Relaxed structures from a DFT study of Be on Al's site in AlN (P63mc)

They can include metastable forms and reference structures, such as a clean host or a free molecule. Learned potentials proposed many of the starting structures, and made any amorphous part.

A periodic cell (Al149BeN150, net moment 1 μB), relaxed in HSE06:
300
Lattice="15.5237 0 0 -7.7618 13.4439 0 0 0 14.9044" pbc="T T T"
Al -0.003 1.789 0.004
Al 3.103 1.792 0.001
Al 6.21 1.792 0.001
Al 9.317 1.789 0.004
Al 12.418 1.792 0.001
Al -1.553 4.481 0.001
Al 1.552 4.482 0.001
Al 4.657 4.483 0.001
Al 7.761 4.482 0.001
Al 10.866 4.481 0.001
Al -3.105 7.17 0
Al 0 7.171 0.001
Al 3.106 7.175 0.004
Al 6.207 7.175 0.004
Al 9.313 7.171 0.001
Al -4.658 9.859 0.001
Al -1.552 9.859 0.001
Al 1.553 9.86 0.001
Al 4.657 9.866 0.007
Al 7.761 9.86 0.001
Al -6.214 12.547 0.004
Al -3.105 12.548 0.001
Al 0.004 12.547 0.004
Al 3.11 12.545 0.007
Al 6.203 12.545 0.007
N -0.014 1.779 1.901
N 3.101 1.791 1.899
N 6.212 1.791 1.899
N 9.327 1.779 1.901
N 12.418 1.794 1.896
N -1.554 4.481 1.898
N 1.551 4.482 1.899
N 4.657 4.485 1.899
N 7.762 4.482 1.899
N 10.867 4.481 1.898
N -3.105 7.17 1.898
N -0.001 7.171 1.898
N 3.11 7.189 1.901
N 6.204 7.189 1.901
N 9.314 7.171 1.898
N -4.658 9.859 1.898
N -1.552 9.859 1.898
N 1.551 9.858 1.896
N 4.657 9.943 1.909
N 7.763 9.858 1.896
N -6.229 12.543 1.901
N -3.105 12.547 1.899
N 0.018 12.543 1.901
N 3.176 12.506 1.909
N 6.137 12.506 1.909
Be 4.657 11.652 2.073
Al 1.544 0.892 2.483
Al 4.657 0.896 2.483
Al 7.769 0.892 2.483
Al 10.891 0.861 2.475
Al 13.946 0.861 2.475
Al -0.005 3.578 2.481
Al 3.104 3.586 2.483
Al 6.21 3.586 2.483
Al 9.318 3.578 2.481
Al 12.418 3.582 2.483
Al -1.552 6.274 2.483
Al 1.556 6.281 2.481
Al 4.657 6.283 2.483
Al 7.757 6.281 2.481
Al 10.865 6.274 2.483
Al -3.105 8.964 2.483
Al 0.003 8.965 2.483
Al 3.123 9.002 2.475
Al 6.19 9.002 2.475
Al 9.311 8.965 2.483
Al 1.595 11.648 2.475
Al 7.718 11.648 2.475
Al -4.666 11.652 2.481
Al -1.545 11.652 2.481
N 1.552 0.897 4.382
N 4.657 0.897 4.382
N 7.761 0.897 4.382
N 10.864 0.901 4.379
N 13.973 0.901 4.379
N -0.001 3.587 4.38
N 3.104 3.585 4.382
N 6.209 3.585 4.382
N 9.314 3.587 4.38
N 12.418 3.585 4.382
N -1.553 6.274 4.382
N 1.55 6.273 4.38
N 4.657 6.274 4.382
N 7.763 6.273 4.38
N 10.866 6.274 4.382
N -3.105 8.963 4.382
N 0 8.963 4.382
N 3.102 8.959 4.379
N 6.211 8.959 4.379
N 9.313 8.963 4.382
N -4.656 11.651 4.38
N -1.554 11.651 4.38
N 1.547 11.651 4.379
N 7.766 11.651 4.379
N 4.657 11.652 4.624
Al 0.002 1.798 4.963
Al 3.104 1.793 4.967
Al 6.209 1.793 4.967
Al 9.311 1.798 4.963
Al 12.418 1.793 4.966
Al -1.553 4.482 4.966
Al 1.551 4.482 4.965
Al 4.657 4.481 4.967
Al 7.762 4.482 4.965
Al 10.866 4.482 4.966
Al -3.105 7.17 4.967
Al -0.001 7.17 4.966
Al 3.1 7.166 4.963
Al 6.213 7.166 4.963
Al 9.314 7.17 4.966
Al 4.657 9.802 4.976
Al -4.657 9.859 4.966
Al -1.553 9.859 4.966
Al 1.551 9.859 4.966
Al 7.762 9.859 4.966
Al -6.204 12.547 4.963
Al -3.105 12.548 4.965
Al -0.006 12.547 4.963
Al 3.054 12.577 4.976
Al 6.259 12.577 4.976
N -0.001 1.794 6.863
N 3.104 1.793 6.865
N 6.209 1.793 6.865
N 9.314 1.794 6.863
N 12.418 1.793 6.865
N -1.553 4.482 6.865
N 1.552 4.482 6.864
N 4.657 4.482 6.865
N 7.761 4.482 6.864
N 10.866 4.482 6.865
N -3.105 7.17 6.866
N 0 7.17 6.865
N 3.103 7.17 6.863
N 6.21 7.17 6.863
N 9.314 7.17 6.865
N -4.657 9.859 6.865
N -1.553 9.859 6.865
N 1.551 9.859 6.865
N 4.657 9.853 6.874
N 7.762 9.859 6.865
N -6.209 12.547 6.863
N -3.105 12.548 6.864
N -0.001 12.547 6.863
N 3.099 12.551 6.874
N 6.214 12.551 6.874
Al 4.657 11.652 7.45
Al 1.552 0.897 7.45
Al 4.657 0.897 7.451
Al 7.761 0.897 7.45
Al 10.866 0.904 7.456
Al 13.971 0.904 7.456
Al 0 3.586 7.451
Al 3.104 3.585 7.451
Al 6.209 3.585 7.451
Al 9.313 3.586 7.451
Al 12.418 3.587 7.451
Al -1.553 6.274 7.452
Al 1.551 6.273 7.451
Al 4.657 6.274 7.45
Al 7.762 6.273 7.451
Al 10.866 6.274 7.452
Al -3.105 8.963 7.452
Al -0.002 8.962 7.451
Al 3.098 8.959 7.456
Al 6.215 8.959 7.456
Al 9.315 8.962 7.451
Al 1.545 11.648 7.456
Al 7.768 11.648 7.456
Al -4.657 11.652 7.451
Al -1.554 11.652 7.451
N 1.551 0.896 9.349
N 4.657 0.896 9.35
N 7.762 0.896 9.349
N 0 3.585 9.35
N 3.104 3.585 9.35
N 6.209 3.585 9.35
N 9.313 3.585 9.35
N 12.418 3.585 9.35
N 1.552 6.274 9.35
N 4.657 6.275 9.349
N 7.761 6.274 9.35
N -0.001 8.963 9.35
N 9.314 8.963 9.35
N -4.658 11.652 9.35
N -1.553 11.652 9.35
N 4.657 11.652 9.347
N 10.866 0.898 9.351
N 13.971 0.898 9.351
N -1.553 6.274 9.35
N 10.866 6.274 9.35
N -3.105 8.963 9.35
N 3.103 8.962 9.351
N 6.21 8.962 9.351
N 1.551 11.651 9.351
N 7.762 11.651 9.351
Al 0 1.793 9.938
Al 3.104 1.793 9.936
Al 6.209 1.793 9.936
Al 9.313 1.793 9.938
Al 12.418 1.794 9.939
Al -1.553 4.482 9.937
Al 1.552 4.482 9.937
Al 4.657 4.482 9.936
Al 7.761 4.482 9.937
Al 10.866 4.482 9.937
Al -3.105 7.17 9.936
Al 0 7.17 9.937
Al 3.104 7.169 9.938
Al 6.209 7.169 9.938
Al 9.314 7.17 9.937
Al -4.657 9.859 9.937
Al -1.553 9.859 9.937
Al 1.551 9.859 9.939
Al 4.657 9.859 9.935
Al 7.762 9.859 9.939
Al -6.209 12.549 9.938
Al -3.105 12.548 9.937
Al -0.001 12.549 9.938
Al 3.104 12.548 9.935
Al 6.209 12.548 9.935
N -0.001 1.792 11.835
N 3.104 1.793 11.835
N 6.209 1.793 11.835
N 9.314 1.792 11.835
N 12.418 1.792 11.836
N -1.553 4.481 11.835
N 1.552 4.482 11.836
N 4.657 4.482 11.835
N 7.762 4.482 11.835
N 10.866 4.481 11.835
N -3.105 7.17 11.834
N 0 7.17 11.835
N 3.104 7.171 11.835
N 6.209 7.171 11.835
N 9.313 7.17 11.835
N -4.658 9.86 11.835
N -1.553 9.86 11.835
N 1.552 9.86 11.836
N 4.657 9.859 11.831
N 7.761 9.86 11.836
N -6.211 12.548 11.835
N -3.105 12.548 11.835
N 0 12.548 11.835
N 3.104 12.548 11.831
N 6.209 12.548 11.831
Al 1.552 0.896 12.423
Al 4.657 0.897 12.421
Al 7.762 0.896 12.423
Al 10.866 0.895 12.422
Al 13.971 0.895 12.422
Al -0.001 3.585 12.423
Al 3.104 3.585 12.421
Al 6.209 3.585 12.421
Al 9.314 3.585 12.423
Al 12.418 3.585 12.421
Al -1.553 6.274 12.421
Al 1.552 6.275 12.423
Al 4.657 6.274 12.423
Al 7.761 6.275 12.423
Al 10.866 6.274 12.421
Al -3.105 8.963 12.421
Al 0 8.963 12.421
Al 3.106 8.964 12.422
Al 6.207 8.964 12.422
Al 9.313 8.963 12.421
Al -4.658 11.652 12.423
Al -1.552 11.652 12.423
Al 1.553 11.653 12.422
Al 4.657 11.652 12.416
Al 7.76 11.653 12.422
N 1.551 0.896 14.32
N 4.657 0.897 14.319
N 7.762 0.896 14.32
N 10.867 0.893 14.32
N 13.97 0.893 14.32
N -0.001 3.583 14.321
N 3.104 3.585 14.319
N 6.209 3.585 14.319
N 9.314 3.583 14.321
N 12.418 3.585 14.318
N -1.553 6.274 14.319
N 1.553 6.275 14.321
N 4.657 6.275 14.32
N 7.76 6.275 14.321
N 10.866 6.274 14.319
N -3.105 8.963 14.319
N 0 8.963 14.318
N 3.107 8.965 14.32
N 6.207 8.965 14.32
N 9.313 8.963 14.318
N -4.659 11.653 14.321
N -1.551 11.653 14.321
N 1.555 11.653 14.32
N 4.657 11.652 14.308
N 7.758 11.653 14.32

A periodic cell (Al149BeN150, charge -1), relaxed in HSE06:
300
Lattice="15.5237 0 0 -7.7618 13.4439 0 0 0 14.9044" pbc="T T T"
Al -0.007 1.789 0.001
Al 3.104 1.791 0.001
Al 6.215 1.789 0.001
Al -1.558 4.474 0
Al 1.551 4.482 0.001
Al 4.658 4.482 0.001
Al 7.766 4.474 0
Al 10.866 4.47 0
Al -3.104 7.17 0.001
Al 0.003 7.178 0
Al 3.104 7.178 0.001
Al 6.205 7.178 0
Al 9.313 7.17 0.001
Al -4.658 9.86 0.001
Al -1.543 9.865 0
Al 7.752 9.865 0
Al -6.219 12.547 0
Al -3.097 12.547 0
Be 3.104 12.548 0.031
N 0.002 1.794 1.9
N 3.104 1.793 1.9
N 6.207 1.794 1.9
N 9.31 1.794 1.899
N 12.422 1.794 1.899
N -1.553 4.482 1.899
N 1.552 4.481 1.9
N 4.656 4.481 1.9
N 7.761 4.482 1.899
N 10.866 4.482 1.899
N -3.106 7.17 1.899
N -0.001 7.17 1.899
N 3.104 7.168 1.9
N 6.209 7.17 1.899
N 9.314 7.17 1.899
N -4.658 9.859 1.899
N -1.554 9.859 1.899
N 1.552 9.855 1.899
N 4.656 9.855 1.899
N 7.762 9.859 1.899
N -6.21 12.548 1.899
N -3.106 12.548 1.899
N 3.104 12.548 1.853
N -0.004 12.55 1.899
N 6.212 12.55 1.899
Al 10.866 0.867 2.441
Al 1.578 11.666 2.441
Al 4.631 11.666 2.441
Al 1.55 0.896 2.483
Al 4.658 0.896 2.483
Al 7.765 0.894 2.478
Al 13.967 0.894 2.478
Al -0.002 3.584 2.483
Al 3.104 3.585 2.484
Al 6.21 3.584 2.483
Al 9.315 3.578 2.479
Al 12.417 3.578 2.479
Al -1.552 6.274 2.483
Al 1.552 6.276 2.483
Al 4.656 6.276 2.483
Al 7.76 6.274 2.483
Al 10.866 6.272 2.483
Al -3.104 8.964 2.483
Al 0.005 8.967 2.479
Al 3.104 8.967 2.478
Al 6.204 8.967 2.479
Al 9.312 8.964 2.483
Al -4.658 11.652 2.483
Al -1.546 11.654 2.479
Al 7.755 11.654 2.479
N 1.552 0.897 4.383
N 4.656 0.897 4.383
N 7.759 0.898 4.379
N 10.866 0.897 4.365
N 13.973 0.898 4.379
N 0 3.586 4.383
N 3.104 3.585 4.384
N 6.208 3.586 4.383
N 9.313 3.587 4.38
N 12.419 3.587 4.38
N -1.553 6.274 4.383
N 1.552 6.273 4.383
N 4.657 6.273 4.383
N 7.761 6.274 4.383
N 10.866 6.275 4.383
N -3.106 8.963 4.383
N -0.002 8.962 4.38
N 3.104 8.96 4.379
N 6.21 8.962 4.38
N 9.314 8.963 4.383
N -4.658 11.651 4.383
N -1.555 11.651 4.38
N 1.551 11.651 4.365
N 4.657 11.651 4.365
N 7.763 11.651 4.38
Al 3.104 12.548 4.943
Al -0.003 1.791 4.966
Al 3.104 1.792 4.968
Al 6.211 1.791 4.966
Al 9.318 1.789 4.954
Al 12.414 1.789 4.954
Al -1.555 4.48 4.967
Al 1.551 4.482 4.968
Al 4.657 4.482 4.968
Al 7.763 4.48 4.967
Al 10.866 4.48 4.965
Al -3.105 7.17 4.968
Al -0.001 7.172 4.967
Al 3.104 7.173 4.966
Al 6.209 7.172 4.967
Al 9.313 7.17 4.968
Al -4.658 9.859 4.968
Al -1.551 9.86 4.965
Al 1.553 9.865 4.954
Al 4.655 9.865 4.954
Al 7.76 9.86 4.965
Al -6.212 12.547 4.967
Al -3.104 12.547 4.967
Al 0.005 12.546 4.954
Al 6.203 12.546 4.954
N 3.104 12.548 6.85
N -0.001 1.793 6.866
N 3.104 1.793 6.867
N 6.209 1.793 6.866
N 9.313 1.793 6.857
N 12.419 1.793 6.857
N -1.553 4.482 6.867
N 1.552 4.482 6.867
N 4.657 4.482 6.867
N 7.762 4.482 6.866
N 10.866 4.481 6.865
N -3.105 7.17 6.867
N -0.001 7.171 6.867
N 3.104 7.17 6.866
N 6.209 7.171 6.867
N 9.314 7.17 6.867
N -4.658 9.859 6.867
N -1.553 9.859 6.866
N 1.552 9.859 6.857
N 4.657 9.859 6.857
N 7.761 9.859 6.866
N -6.21 12.547 6.867
N -3.105 12.547 6.867
N -0.001 12.548 6.857
N 6.209 12.548 6.857
Al 7.765 0.894 7.448
Al 10.866 0.894 7.441
Al 13.967 0.894 7.448
Al 3.104 8.967 7.448
Al 1.554 11.653 7.441
Al 4.654 11.653 7.441
Al 1.55 0.896 7.453
Al 4.658 0.896 7.453
Al -0.002 3.584 7.453
Al 3.104 3.585 7.453
Al 6.21 3.584 7.453
Al 9.314 3.581 7.451
Al 12.418 3.581 7.451
Al -1.552 6.274 7.453
Al 1.552 6.275 7.453
Al 4.656 6.275 7.453
Al 7.761 6.274 7.453
Al 10.866 6.272 7.453
Al -3.104 8.964 7.453
Al 0.003 8.966 7.451
Al 6.206 8.966 7.451
Al 9.312 8.964 7.453
Al -4.658 11.652 7.453
Al -1.549 11.653 7.451
Al 7.757 11.653 7.451
N 7.764 0.895 9.348
N 10.866 0.896 9.336
N 13.968 0.895 9.348
N 9.314 3.582 9.35
N 12.418 3.582 9.35
N 0.002 8.965 9.35
N 3.104 8.966 9.348
N 6.206 8.965 9.35
N -1.55 11.653 9.35
N 1.552 11.652 9.336
N 4.656 11.652 9.336
N 7.758 11.653 9.35
N 1.551 0.896 9.351
N 4.657 0.896 9.351
N -0.001 3.585 9.351
N 3.104 3.585 9.351
N 6.209 3.585 9.351
N -1.552 6.274 9.352
N 1.552 6.275 9.351
N 4.656 6.275 9.351
N 7.761 6.274 9.352
N 10.866 6.273 9.352
N -3.105 8.963 9.352
N 9.313 8.963 9.352
N -4.658 11.652 9.352
Al -0.005 1.79 9.937
Al 3.104 1.792 9.938
Al 6.213 1.79 9.937
Al 9.32 1.786 9.943
Al 12.412 1.786 9.943
Al -1.555 4.479 9.939
Al 1.551 4.482 9.938
Al 4.657 4.482 9.938
Al 7.764 4.479 9.939
Al 10.866 4.478 9.939
Al -3.105 7.17 9.939
Al 0 7.174 9.939
Al 3.104 7.175 9.938
Al 6.208 7.174 9.939
Al 9.313 7.17 9.939
Al -4.658 9.859 9.939
Al -1.55 9.861 9.939
Al 1.554 9.868 9.943
Al 4.654 9.868 9.943
Al 7.758 9.861 9.939
Al -6.213 12.547 9.939
Al -3.102 12.547 9.939
Al 0.008 12.546 9.943
Al 3.104 12.548 9.934
Al 6.2 12.546 9.943
N -0.002 1.792 11.834
N 3.104 1.792 11.836
N 6.211 1.792 11.834
N 9.32 1.786 11.837
N 12.412 1.786 11.838
N -1.555 4.48 11.837
N 1.551 4.482 11.836
N 4.657 4.482 11.836
N 7.764 4.48 11.837
N 10.866 4.48 11.836
N -3.106 7.17 11.837
N 0 7.173 11.837
N 3.104 7.172 11.834
N 6.209 7.173 11.837
N 9.314 7.17 11.836
N -4.658 9.859 11.836
N -1.551 9.86 11.836
N 1.554 9.868 11.838
N 4.654 9.868 11.838
N 7.76 9.86 11.836
N -6.213 12.546 11.837
N -3.103 12.546 11.837
N 0.008 12.546 11.838
N 3.104 12.548 11.811
N 6.2 12.546 11.838
Al 1.549 0.896 12.423
Al 4.659 0.896 12.423
Al 7.768 0.893 12.427
Al 13.964 0.893 12.427
Al -0.003 3.583 12.423
Al 3.104 3.585 12.422
Al 6.211 3.583 12.423
Al 9.317 3.574 12.427
Al 12.415 3.574 12.427
Al -1.552 6.273 12.424
Al 1.553 6.277 12.423
Al 4.656 6.277 12.423
Al 7.76 6.273 12.424
Al 10.866 6.271 12.423
Al -3.102 8.964 12.423
Al 0.008 8.971 12.428
Al 3.104 8.97 12.427
Al 6.201 8.971 12.428
Al 9.311 8.964 12.423
Al -4.658 11.653 12.424
Al -1.541 11.654 12.428
Al 7.75 11.654 12.428
Al 10.866 0.866 12.47
Al 1.578 11.667 12.47
Al 4.63 11.667 12.47
N 10.866 0.841 14.345
N 1.552 0.898 14.32
N 4.656 0.898 14.32
N 7.758 0.898 14.319
N 13.974 0.898 14.319
N 0 3.585 14.32
N 3.104 3.585 14.32
N 6.208 3.585 14.32
N 9.315 3.574 14.323
N 12.417 3.574 14.323
N -1.551 6.273 14.321
N 1.553 6.273 14.32
N 4.656 6.273 14.32
N 7.76 6.273 14.321
N 10.866 6.271 14.321
N -3.103 8.964 14.321
N 0.009 8.97 14.323
N 3.104 8.959 14.319
N 6.199 8.97 14.323
N 9.311 8.964 14.321
N -4.658 11.654 14.321
N -1.542 11.656 14.323
N 1.6 11.679 14.345
N 4.608 11.679 14.345
N 7.75 11.656 14.323
Al 9.339 1.753 14.902
Al 12.393 1.753 14.902
Al 1.573 9.901 14.902
Al 4.635 9.901 14.902
Al 0.046 12.545 14.902
Al 6.162 12.545 14.902

A periodic cell (Al149BeN150, net moment 1 μB), relaxed in DD-r2SCAN (23.6% exact exchange):
300
Lattice="15.468 0 0 -7.734 13.3956 0 0 0 14.8518" pbc="T T T"
Al -0.004 1.783 0.004
Al 3.091 1.786 0.001
Al 6.187 1.786 0.001
Al 9.282 1.783 0.004
Al 12.373 1.785 0.001
Al -1.549 4.465 0.001
Al 1.545 4.465 0.001
Al 4.639 4.467 0.001
Al 7.733 4.465 0.001
Al 10.827 4.465 0.001
Al -3.095 7.145 0
Al -0.001 7.145 0.001
Al 3.094 7.149 0.004
Al 6.184 7.149 0.004
Al 9.279 7.145 0.001
Al -4.642 9.824 0.001
Al -1.548 9.824 0.001
Al 1.546 9.824 0.001
Al 4.639 9.829 0.006
Al 7.732 9.824 0.001
Al -6.193 12.502 0.004
Al -3.095 12.503 0.001
Al 0.003 12.502 0.004
Al 3.097 12.5 0.006
Al 6.181 12.5 0.006
N -0.015 1.773 1.894
N 3.089 1.784 1.892
N 6.189 1.784 1.892
N 9.293 1.773 1.894
N 12.373 1.788 1.89
N -1.549 4.465 1.891
N 1.544 4.466 1.892
N 4.639 4.469 1.892
N 7.734 4.466 1.892
N 10.827 4.465 1.891
N -3.095 7.145 1.891
N -0.001 7.145 1.891
N 9.279 7.145 1.891
N 3.097 7.163 1.894
N 6.181 7.163 1.894
N -4.643 9.823 1.891
N -1.547 9.823 1.891
N 1.544 9.823 1.89
N 7.734 9.823 1.89
N 4.639 9.903 1.9
N -6.207 12.498 1.894
N -3.095 12.501 1.892
N 0.017 12.498 1.894
N 3.161 12.463 1.9
N 6.117 12.463 1.9
Be 4.639 11.61 2.058
Al 1.538 0.889 2.474
Al 4.639 0.892 2.475
Al 7.74 0.889 2.474
Al 10.851 0.858 2.467
Al 13.895 0.858 2.467
Al -0.005 3.565 2.472
Al 3.092 3.573 2.475
Al 6.186 3.573 2.475
Al 9.284 3.565 2.472
Al 12.373 3.569 2.474
Al -1.547 6.251 2.474
Al 1.549 6.259 2.472
Al 4.639 6.26 2.474
Al 7.729 6.259 2.472
Al 10.826 6.251 2.474
Al -3.095 8.931 2.474
Al 0.002 8.932 2.474
Al 9.276 8.932 2.474
Al 3.111 8.97 2.467
Al 6.167 8.97 2.467
Al -4.65 11.61 2.472
Al -1.54 11.61 2.472
Al 1.588 11.606 2.467
Al 7.69 11.606 2.467
N 1.545 0.893 4.367
N 4.639 0.893 4.366
N 7.733 0.893 4.367
N 10.824 0.897 4.363
N 13.922 0.897 4.363
N -0.002 3.574 4.364
N 3.092 3.572 4.366
N 6.186 3.572 4.366
N 9.28 3.574 4.364
N 12.373 3.572 4.367
N -1.549 6.252 4.366
N 1.544 6.251 4.364
N 4.639 6.252 4.367
N 7.734 6.251 4.364
N 10.827 6.252 4.366
N -3.095 8.93 4.366
N -0.001 8.931 4.367
N 3.09 8.927 4.363
N 6.188 8.927 4.363
N 9.279 8.931 4.367
N -4.64 11.609 4.364
N -1.55 11.609 4.364
N 1.541 11.609 4.363
N 7.737 11.609 4.363
N 4.639 11.61 4.608
Al 0.001 1.792 4.946
Al 3.093 1.786 4.949
Al 6.186 1.786 4.949
Al 9.277 1.792 4.946
Al 12.373 1.787 4.949
Al -1.549 4.466 4.949
Al 1.545 4.466 4.948
Al 4.639 4.465 4.949
Al 7.733 4.466 4.948
Al 10.827 4.466 4.949
Al -3.095 7.145 4.95
Al -0.002 7.145 4.949
Al 3.088 7.14 4.946
Al 6.19 7.14 4.946
Al 9.28 7.145 4.949
Al -4.641 9.823 4.949
Al -1.548 9.823 4.949
Al 1.545 9.823 4.949
Al 7.733 9.823 4.949
Al -6.182 12.502 4.945
Al -3.095 12.502 4.948
Al -0.008 12.502 4.945
Al 4.639 9.764 4.96
Al 3.04 12.533 4.96
Al 6.238 12.533 4.96
N -0.002 1.787 6.839
N 3.092 1.786 6.841
N 6.186 1.786 6.841
N 9.28 1.787 6.839
N 12.373 1.787 6.841
N -1.548 4.465 6.841
N 1.546 4.465 6.84
N 4.639 4.465 6.841
N 7.733 4.465 6.84
N 10.826 4.465 6.841
N -3.095 7.145 6.842
N -0.001 7.144 6.841
N 3.091 7.144 6.839
N 6.187 7.144 6.839
N 9.279 7.144 6.841
N -4.642 9.824 6.841
N -1.548 9.824 6.841
N 1.545 9.823 6.841
N 4.639 9.818 6.849
N 7.733 9.823 6.841
N -6.188 12.502 6.839
N -3.095 12.503 6.84
N -0.002 12.502 6.839
N 3.087 12.506 6.849
N 6.191 12.506 6.849
Al 1.546 0.893 7.424
Al 4.639 0.893 7.425
Al 7.733 0.893 7.424
Al 10.826 0.9 7.43
Al 13.92 0.9 7.43
Al -0.001 3.573 7.425
Al 3.092 3.572 7.425
Al 6.186 3.572 7.425
Al 9.279 3.573 7.425
Al 12.373 3.574 7.425
Al -1.548 6.251 7.425
Al 1.545 6.251 7.425
Al 4.639 6.251 7.424
Al 7.733 6.251 7.425
Al 10.826 6.251 7.425
Al -3.095 8.931 7.425
Al -0.003 8.93 7.425
Al 3.086 8.927 7.43
Al 6.192 8.927 7.43
Al 9.281 8.93 7.425
Al -4.641 11.61 7.425
Al -1.549 11.61 7.425
Al 1.539 11.607 7.43
Al 4.639 11.61 7.426
Al 7.739 11.607 7.43
N 1.545 0.893 9.316
N 4.639 0.893 9.317
N 7.733 0.893 9.316
N 10.826 0.894 9.318
N 13.92 0.894 9.318
N -0.001 3.572 9.317
N 3.092 3.572 9.317
N 6.186 3.572 9.317
N 9.279 3.572 9.317
N 12.373 3.572 9.317
N -1.548 6.251 9.317
N 1.546 6.251 9.317
N 4.639 6.252 9.316
N 7.732 6.251 9.317
N 10.826 6.251 9.317
N -3.095 8.931 9.317
N -0.001 8.931 9.317
N 3.091 8.93 9.318
N 6.187 8.93 9.318
N 9.279 8.931 9.317
N -4.642 11.61 9.317
N -1.548 11.61 9.317
N 1.544 11.609 9.318
N 4.639 11.61 9.315
N 7.734 11.609 9.318
Al 0 1.787 9.903
Al 3.092 1.786 9.901
Al 6.186 1.786 9.901
Al 9.278 1.787 9.903
Al 12.373 1.787 9.904
Al -1.548 4.465 9.902
Al 1.545 4.465 9.902
Al 4.639 4.465 9.901
Al 7.733 4.465 9.902
Al 10.826 4.465 9.902
Al -3.095 7.145 9.901
Al -0.001 7.144 9.902
Al 3.092 7.143 9.903
Al 6.186 7.143 9.903
Al 9.279 7.144 9.902
Al -4.642 9.824 9.902
Al -1.548 9.824 9.902
Al 1.544 9.823 9.904
Al 4.639 9.823 9.901
Al 7.734 9.823 9.904
Al -6.188 12.503 9.903
Al -3.095 12.503 9.902
Al -0.002 12.503 9.903
Al 3.092 12.503 9.901
Al 6.186 12.503 9.901
N -0.001 1.786 11.793
N 3.092 1.786 11.793
N 6.186 1.786 11.793
N 9.28 1.786 11.793
N 12.373 1.786 11.794
N -1.548 4.465 11.793
N 1.545 4.466 11.794
N 4.639 4.466 11.793
N 7.733 4.466 11.794
N 10.826 4.465 11.793
N -3.095 7.145 11.792
N -0.001 7.144 11.793
N 3.092 7.145 11.793
N 6.186 7.145 11.793
N 9.279 7.144 11.793
N -4.642 9.824 11.793
N -1.548 9.824 11.793
N 1.546 9.824 11.794
N 4.639 9.823 11.79
N 7.732 9.824 11.794
N -6.189 12.503 11.793
N -3.095 12.503 11.794
N -0.001 12.503 11.793
N 3.092 12.503 11.79
N 6.186 12.503 11.79
Al 1.545 0.893 12.379
Al 4.639 0.893 12.378
Al 7.733 0.893 12.379
Al 10.826 0.892 12.378
Al 13.92 0.892 12.378
Al -0.001 3.572 12.379
Al 3.092 3.572 12.378
Al 6.186 3.572 12.378
Al 9.279 3.572 12.379
Al 12.373 3.572 12.378
Al -1.548 6.251 12.377
Al 1.546 6.252 12.379
Al 4.639 6.252 12.379
Al 7.732 6.252 12.379
Al 10.826 6.251 12.377
Al -3.095 8.931 12.377
Al -0.001 8.931 12.378
Al 3.093 8.931 12.378
Al 6.185 8.931 12.378
Al 9.279 8.931 12.378
Al -4.642 11.61 12.379
Al -1.548 11.61 12.379
Al 1.547 11.61 12.378
Al 4.639 11.61 12.373
Al 7.731 11.61 12.378
N 1.544 0.893 14.269
N 4.639 0.893 14.269
N 7.734 0.893 14.269
N 10.827 0.89 14.268
N 13.919 0.89 14.269
N -0.001 3.571 14.27
N 3.092 3.572 14.269
N 6.186 3.572 14.269
N 9.28 3.571 14.27
N 12.373 3.572 14.268
N -1.548 6.251 14.268
N 1.547 6.252 14.27
N 4.639 6.253 14.269
N 7.731 6.252 14.27
N 10.826 6.251 14.268
N -3.095 8.931 14.268
N -0.001 8.931 14.268
N 3.094 8.933 14.268
N 6.184 8.933 14.268
N 9.279 8.931 14.268
N -4.643 11.61 14.27
N -1.547 11.611 14.27
N 1.548 11.61 14.268
N 4.639 11.61 14.259
N 7.73 11.61 14.268
